Relaxed crystal structures

Ca2Pd10H (Cmm2), relaxed in r2SCAN:
{"group": "Cmm2", "cell": {"a": 5.262, "b": 9.319, "c": 8.932}, "sites": [["Ca", "2a", 0, 0, 0], ["Ca", "2a", 0, 0, 0.4961], ["Pd", "2b", 0, 0.5, 0.2476], ["Pd", "2b", 0, 0.5, 0.75], ["Pd", "4c", 0.25, 0.25, 0.2428], ["Pd", "4c", 0.25, 0.25, 0.7497], ["Pd", "4e", 0, 0.321, 0.4942], ["Pd", "4e", 0, 0.3359, 0.9968], ["H", "2b", 0, 0.5, 0.5562]]}

Sr2Pt10H (Cmm2), relaxed in r2SCAN:
{"group": "Cmm2", "cell": {"a": 5.433, "b": 9.598, "c": 8.766}, "sites": [["Sr", "2a", 0, 0, 0], ["Sr", "2a", 0, 0, 0.4977], ["Pt", "2b", 0, 0.5, 0.2457], ["Pt", "2b", 0, 0.5, 0.757], ["Pt", "4c", 0.25, 0.25, 0.2453], ["Pt", "4c", 0.25, 0.25, 0.752], ["Pt", "4e", 0, 0.323, 0.4962], ["Pt", "4e", 0, 0.3329, 0.9994], ["H", "2b", 0, 0.5, 0.5545]]}

Mg2Pd10H (Cmm2), relaxed in r2SCAN:
{"group": "Cmm2", "cell": {"a": 5.135, "b": 8.989, "c": 9.163}, "sites": [["Mg", "2a", 0, 0, 0], ["Mg", "2a", 0, 0, 0.4742], ["Pd", "2b", 0, 0.5, 0.3276], ["Pd", "2b", 0, 0.5, 0.8349], ["Pd", "4c", 0.25, 0.25, 0.324], ["Pd", "4c", 0.25, 0.25, 0.8302], ["Pd", "4e", 0, 0.3207, 0.5761], ["Pd", "4e", 0, 0.3342, 1.0789], ["H", "2b", 0, 0.5, 0.6465]]}

Ba2Pd10H (Cmm2), relaxed in r2SCAN:
{"group": "Cmm2", "cell": {"a": 5.526, "b": 9.742, "c": 8.771}, "sites": [["Ba", "2a", 0, 0, 0], ["Ba", "2a", 0, 0, 0.4975], ["Pd", "2b", 0, 0.5, 0.2487], ["Pd", "2b", 0, 0.5, 0.7529], ["Pd", "4c", 0.25, 0.25, 0.2457], ["Pd", "4c", 0.25, 0.25, 0.7519], ["Pd", "4e", 0, 0.3238, 0.4971], ["Pd", "4e", 0, 0.3341, 0.9991], ["H", "2b", 0, 0.5, 0.5546]]}

Sr2Pd10H (Cmm2), relaxed in r2SCAN:
{"group": "Cmm2", "cell": {"a": 5.382, "b": 9.524, "c": 8.854}, "sites": [["Sr", "2a", 0, 0, 0], ["Sr", "2a", 0, 0, 0.4974], ["Pd", "2b", 0, 0.5, 0.2476], ["Pd", "2b", 0, 0.5, 0.7522], ["Pd", "4c", 0.25, 0.25, 0.2446], ["Pd", "4c", 0.25, 0.25, 0.7506], ["Pd", "4e", 0, 0.323, 0.4957], ["Pd", "4e", 0, 0.334, 0.998], ["H", "2b", 0, 0.5, 0.5561]]}

Ba2Pt10H (Cmm2), relaxed in r2SCAN:
{"group": "Cmm2", "cell": {"a": 5.564, "b": 9.815, "c": 8.675}, "sites": [["Ba", "2a", 0, 0, 0], ["Ba", "2a", 0, 0, 0.4979], ["Pt", "2b", 0, 0.5, 0.2453], ["Pt", "2b", 0, 0.5, 0.7568], ["Pt", "4c", 0.25, 0.25, 0.2449], ["Pt", "4c", 0.25, 0.25, 0.7526], ["Pt", "4e", 0, 0.3243, 0.4963], ["Pt", "4e", 0, 0.3333, -0.0006], ["H", "2b", 0, 0.5, 0.5513]]}
